Relaxed surfaces of Pd3Ga2Sn4 (P-3m1)

Miller indices refer to the conventional cell with roughly a = 4.4 Å, c = 10.9 Å. A slab's termination, or an adsorbate's site, needn't be the most stable one. Unless it was free, the lattice is the bulk crystal's, which may come from another functional.

A (0001) slab (2 Ga, 3 Pd and 4 Sn atoms), relaxed in r2SCAN:
9
Lattice="4.4138 0 0 -2.2069 3.8225 0 0 0 23.5834" pbc="T T F"
Sn 2.207 1.274 7.233
Pd 0 2.548 8.275
Sn 0 0 9.138
Ga 0 2.548 10.992
Pd 0 0 11.792
Ga 2.207 1.274 12.591
Sn 0 0 14.445
Pd 2.207 1.274 15.308
Sn 0 2.548 16.35

A (10-11) slab (6 Ga, 9 Pd and 12 Sn atoms), relaxed in r2SCAN:
27
Lattice="4.4138 0 0 2.2069 11.8098 0 0 0 23.4115" pbc="T T F"
Sn 2.206 3.946 7.031
Sn 4.414 8.03 7.246
Ga 2.208 11.699 7.638
Pd 4.413 2.595 8.062
Pd 2.21 6.634 8.084
Pd 4.417 10.479 8.385
Sn 4.416 5.257 8.849
Sn 2.207 1.307 8.981
Ga 2.211 9.207 8.968
Sn 4.414 2.737 10.786
Sn 2.208 6.813 10.788
Ga 4.418 10.54 10.908
Pd 4.414 5.418 11.624
Pd 2.207 9.335 11.706
Pd 2.207 1.442 11.788
Ga 4.409 8.13 12.503
Sn 4.413 0.048 12.624
Sn 2.206 4.124 12.626
Sn 4.413 5.554 14.43
Ga 2.203 9.463 14.443
Sn 2.204 1.604 14.563
Pd 4.41 8.192 15.026
Pd 4.411 0.227 15.327
Pd 2.207 4.266 15.349
Ga 2.206 6.972 15.774
Sn 4.413 10.641 16.166
Sn 4.415 2.915 16.381

A (10-12) slab (8 Ga, 12 Pd and 16 Sn atoms), relaxed in r2SCAN:
36
Lattice="4.4138 0 0 0 13.539 0 0 0 26.7229" pbc="T T F"
Sn 0 7.132 7.207
Pd 2.207 5.671 7.787
Sn 0 4.02 8.049
Ga 2.207 10.534 8.528
Sn 0 1.085 8.82
Pd 0 9.176 8.939
Ga 2.207 7.808 9.272
Pd 2.207 13.088 9.584
Sn 0 11.562 10.164
Sn 2.207 4.866 10.295
Pd 0 3.353 10.79
Sn 2.207 1.796 11.128
Ga 0 8.435 11.369
Pd 2.207 7.044 11.83
Sn 2.207 12.36 12.268
Ga 0 5.683 12.363
Pd 0 10.828 12.867
Sn 2.207 9.267 13.314
Sn 0 2.702 13.409
Pd 2.207 1.142 13.856
Ga 2.207 6.287 14.36
Sn 0 13.148 14.455
Pd 0 4.925 14.893
Ga 2.207 3.534 15.354
Sn 0 10.174 15.595
Pd 2.207 8.616 15.933
Sn 0 7.103 16.427
Sn 2.207 0.407 16.559
Pd 0 12.42 17.139
Ga 0 4.161 17.451
Pd 2.207 2.793 17.784
Sn 2.207 10.884 17.903
Ga 0 1.436 18.195
Sn 2.207 7.95 18.674
Pd 0 6.298 18.936
Sn 2.207 4.837 19.516

A (10-14) slab (10 Ga, 15 Pd and 20 Sn atoms), relaxed in r2SCAN:
45
Lattice="4.4138 0 0 0 18.9378 0 0 0 27.8058" pbc="T T F"
Sn 0 2.162 7.322
Sn 0 5.334 7.447
Pd 2.207 3.802 7.579
Sn 2.207 17.847 9.341
Pd 0 0.545 9.528
Sn 2.207 2.083 9.603
Ga 2.207 5.117 9.762
Pd 0 6.516 9.838
Ga 2.207 7.911 9.883
Sn 0 11.488 11.329
Sn 0 14.615 11.353
Pd 2.207 16.288 11.582
Pd 2.207 9.832 11.713
Sn 0 17.867 11.675
Ga 0 2.034 11.822
Sn 0 8.262 11.828
Pd 2.207 3.475 11.885
Ga 0 4.967 11.855
Sn 2.207 11.557 13.749
Pd 0 13.16 13.783
Sn 2.207 14.739 13.755
Pd 0 0.421 13.903
Ga 2.207 17.893 13.85
Ga 2.207 1.886 13.956
Pd 0 6.62 14.023
Sn 2.207 5.04 14.051
Sn 2.207 8.222 14.057
Pd 2.207 16.304 15.921
Sn 0 11.517 15.978
Ga 0 14.812 15.95
Ga 0 17.746 15.984
Sn 0 1.912 16.131
Pd 2.207 9.947 16.093
Pd 2.207 3.492 16.224
Sn 0 5.165 16.453
Sn 0 8.292 16.477
Ga 2.207 11.869 17.922
Pd 0 13.264 17.968
Ga 2.207 14.663 18.044
Sn 2.207 17.697 18.202
Pd 0 0.296 18.277
Sn 2.207 1.932 18.464
Pd 2.207 15.978 20.227
Sn 0 14.446 20.359
Sn 0 17.618 20.484
